Relaxed structures from a DFT study of these cases:
- bis(ethylbenzene)molybdenum adsorbed on a full inhibitor layer of butanethiol (bound by BuSH → C4H9S* + ½ H2; 5.9 per nm²) on bare Mo(110)
- the reaction Mo(PhEt)2 → C16H19Mo* + H* (by C-H scission; Mo(PhEt)2 = bis(ethylbenzene)molybdenum) at a full inhibitor layer of butanethiol (bound by BuSH → C4H9S* + ½ H2; 5.9 per nm²) on bare Mo(110)
- the reaction [C4H9S]* + Mo(PhEt)2 → [C4H9S]Mo(PhEt)* + PhEt (Mo(PhEt)2 = bis(ethylbenzene)molybdenum) at a full inhibitor layer of butanethiol (bound by BuSH → C4H9S* + ½ H2; 5.9 per nm²) on bare Mo(110)
- the reaction Mo(PhEt)2 → Mo(PhEt)* + PhEt* (Mo(PhEt)2 = bis(ethylbenzene)molybdenum) at a full inhibitor layer of butanethiol (bound by BuSH → C4H9S* + ½ H2; 5.9 per nm²) on bare Mo(110)
- bis(ethylbenzene)molybdenum adsorbed on a full inhibitor layer of butanethiol (bound by BuSH → C4H9S* + ½ H2; 5.9 per nm²), less one molecule per cell, on bare Mo(110)
- the reaction Mo(PhEt)2 → C16H19Mo* + H* (by C-H scission; Mo(PhEt)2 = bis(ethylbenzene)molybdenum) at a full inhibitor layer of butanethiol (bound by BuSH → C4H9S* + ½ H2; 5.9 per nm²), less one molecule per cell, on bare Mo(110)
- the reaction [C4H9S]* + Mo(PhEt)2 → [C4H9S]Mo(PhEt)* + PhEt (Mo(PhEt)2 = bis(ethylbenzene)molybdenum) at a full inhibitor layer of butanethiol (bound by BuSH → C4H9S* + ½ H2; 5.9 per nm²), less one molecule per cell, on bare Mo(110)
- the reaction Mo(PhEt)2 → Mo(PhEt)* + PhEt* (Mo(PhEt)2 = bis(ethylbenzene)molybdenum) at a full inhibitor layer of butanethiol (bound by BuSH → C4H9S* + ½ H2; 5.9 per nm²), less one molecule per cell, on bare Mo(110)

They can include metastable forms and reference structures, such as a clean host or a free molecule. Learned potentials proposed many of the starting structures, and made any amorphous part.

A slab (C32H72Mo88S8), relaxed in r2SCAN+rVV10 with the first 44 atoms held:
200
Lattice="12.9631 0 0 -6.1003 11.8623 0 0 0 27.5" pbc="T T F"
Mo 6.482 0 6
Mo 9.15 0.539 6
Mo 11.819 1.078 6
Mo 1.525 1.618 6
Mo 4.194 2.157 6
Mo 6.863 2.696 6
Mo 9.532 3.235 6
Mo -0.762 3.774 6
Mo 1.906 4.314 6
Mo 4.575 4.853 6
Mo 7.244 5.392 6
Mo -3.05 5.931 6
Mo -0.381 6.47 6
Mo 2.288 7.01 6
Mo 4.957 7.549 6
Mo 7.625 8.088 6
Mo -2.669 8.627 6
Mo 0 9.166 6
Mo 2.669 9.706 6
Mo 5.338 10.245 6
Mo -4.957 10.784 6
Mo -2.288 11.323 6
Mo 0 0 8.223
Mo 2.669 0.539 8.223
Mo 5.338 1.078 8.223
Mo 8.007 1.618 8.223
Mo 10.676 2.157 8.223
Mo 0.381 2.696 8.223
Mo 3.05 3.235 8.223
Mo 5.719 3.774 8.223
Mo 8.388 4.314 8.223
Mo -1.906 4.853 8.223
Mo 0.763 5.392 8.223
Mo 3.431 5.931 8.223
Mo 6.1 6.47 8.223
Mo 8.769 7.01 8.223
Mo -1.525 7.549 8.223
Mo 1.144 8.088 8.223
Mo 3.813 8.627 8.223
Mo 6.482 9.166 8.223
Mo -3.813 9.706 8.223
Mo -1.144 10.245 8.223
Mo 1.525 10.784 8.223
Mo 4.194 11.323 8.223
Mo 11.794 1.102 10.405
Mo 1.899 4.33 10.444
Mo 7.257 5.374 10.426
Mo -3.041 5.954 10.448
Mo 2.322 6.995 10.418
Mo 7.601 8.087 10.446
Mo 2.654 9.711 10.445
Mo -4.961 10.774 10.444
Mo -2.287 11.341 10.443
Mo 6.5 0.001 10.462
Mo 9.129 0.531 10.469
Mo 1.542 1.626 10.466
Mo 4.188 2.158 10.482
Mo 6.85 2.706 10.452
Mo 9.529 3.235 10.464
Mo -0.769 3.784 10.462
Mo 4.562 4.856 10.457
Mo -0.372 6.48 10.467
Mo 4.977 7.558 10.461
Mo -2.668 8.615 10.471
Mo -0.006 9.155 10.45
Mo 5.341 10.237 10.453
Mo 12.937 0 12.528
Mo -3.791 9.686 12.535
Mo 5.303 1.069 12.609
Mo 10.686 2.131 12.589
Mo 0.397 2.715 12.608
Mo 8.409 4.315 12.604
Mo -1.871 4.846 12.627
Mo 0.828 5.42 12.582
Mo 3.425 5.893 12.618
Mo 6.122 6.474 12.591
Mo 8.795 6.956 12.634
Mo 1.181 8.065 12.591
Mo 3.808 8.617 12.574
Mo -1.14 10.258 12.585
Mo 4.21 11.341 12.608
Mo 2.621 0.491 12.717
Mo 8 1.614 12.699
Mo 3.064 3.256 12.671
Mo 5.756 3.799 12.673
Mo 1.507 10.762 12.683
Mo -1.511 7.543 12.785
Mo 6.513 9.204 12.779
S 3.846 1.745 14.434
S -1.163 3.33 14.433
S 5.203 7.787 14.375
S -0.068 8.948 14.409
S -5.157 10.805 14.42
S 8.792 0.119 14.475
S 7.236 3.46 14.591
S -2.93 6.765 14.705
H 7.387 5.633 15.608
H -0.017 6.298 15.576
H 0.329 0.753 15.834
H 9.886 2.823 15.771
H 1.621 6.896 15.757
H 8.562 8.302 15.839
H -2.759 8.934 15.826
H 5.931 11.382 15.768
H 0.806 11.525 15.871
C 6.999 11.544 15.939
H 3.506 0.043 16.05
C 10.955 2.745 15.98
C 7.558 4.631 16.011
C -3.355 8.034 16.007
C 3.342 1.124 16.103
H 11.203 1.688 16.096
C 1.881 11.475 16.069
H 2.27 1.32 16.174
H 8.623 4.546 16.245
C 0.623 6.921 16.214
C 5.419 7.705 16.215
C 0.108 8.347 16.178
H 2.172 10.434 16.223
H 6.493 7.836 16.378
H 5.15 6.679 16.483
H -0.874 8.457 16.637
H 0.791 9.051 16.653
H 4.845 9.728 16.682
H 3.539 8.562 16.796
H 5.632 4.431 16.929
H 8.202 1.532 16.999
H -1.772 4.634 16.951
C 4.606 8.708 17.005
H 5.171 1.655 17.094
C 8.382 0.479 17.242
C -1.59 3.576 17.174
C 6.686 4.329 17.213
C 4.092 1.753 17.255
H 3.878 2.827 17.291
H -0.509 3.473 17.332
C -5.497 11.003 17.267
H -4.405 11.023 17.323
H 9.46 0.381 17.423
C -3.134 7.435 17.383
H 7.171 9.954 17.358
H 6.817 3.283 17.518
H 1.084 5.301 17.524
H 9.211 6.538 17.485
H -2.1 7.085 17.465
C 0.673 6.312 17.617
H -0.344 6.187 18.001
H 6.938 6.287 18.076
H 6.538 0.26 18.321
H 0.326 0.997 18.315
H 9.548 3.284 18.267
H 2.523 7.218 18.275
H 5.786 11.819 18.332
C 10.625 3.178 18.441
C 7 5.242 18.397
H -2.869 9.322 18.386
C 6.878 11.812 18.422
H 3.956 0.035 18.541
C 7.606 0.095 18.5
C -3.433 8.392 18.531
C 4.884 8.544 18.499
H 8.473 8.674 18.502
C 3.689 1.099 18.575
H 10.793 2.115 18.645
C 1.496 7.1 18.622
H 2.599 1.135 18.669
H 8.039 5.083 18.708
H 5.957 8.682 18.674
H 1.618 10.883 18.678
H 4.672 7.509 18.791
H 1.081 8.099 18.783
H 4.253 10.535 19.09
H 5.028 5.135 19.297
H 3.023 9.294 19.313
C 4.093 9.496 19.384
H -2.107 5.072 19.465
H 7.924 1.945 19.591
C -1.925 4.01 19.646
C 6.077 5.02 19.587
H 1.527 6.601 19.593
C 8.054 0.868 19.733
H 5.41 1.753 19.719
C 4.321 1.756 19.792
C -5.679 11.286 19.792
H 9.113 0.693 19.942
H 4.002 2.796 19.882
H -0.858 3.891 19.856
C -3.106 7.797 19.894
H 6.929 10.265 19.942
H -4.591 11.274 19.899
H 6.193 4.014 19.994
H -2.045 7.543 19.965
H 9.286 6.881 20.068
H 6.282 5.732 20.389
H 4.381 9.397 20.433
H 10.485 3.724 20.544
H 0.011 0.038 20.595
H 7.485 0.576 20.618
H 4.047 1.241 20.715
H -3.338 8.492 20.703
